Relaxed crystal structures

SrPbO3 (Pnma), relaxed in PBEsol:
{"group": "Pnma", "cell": {"a": 6.018, "b": 8.335, "c": 5.858}, "sites": [["Sr", "4c", 0.0519, 0.25, 0.4857], ["Pb", "4a", 0, 0, 0], ["O", "4c", 0.4593, 0.25, 0.6028], ["O", "8d", 0.2035, 0.5542, 0.7001]]}
